Relaxed crystal structures

Na2O2 (Immm), relaxed in r2SCAN:
{"group": "Immm", "cell": {"a": 3.543, "b": 4.838, "c": 6.023}, "sites": [["Na", "4i", 0, 0, 0.2719], ["O", "4g", 0, 0.3428, 0]]}
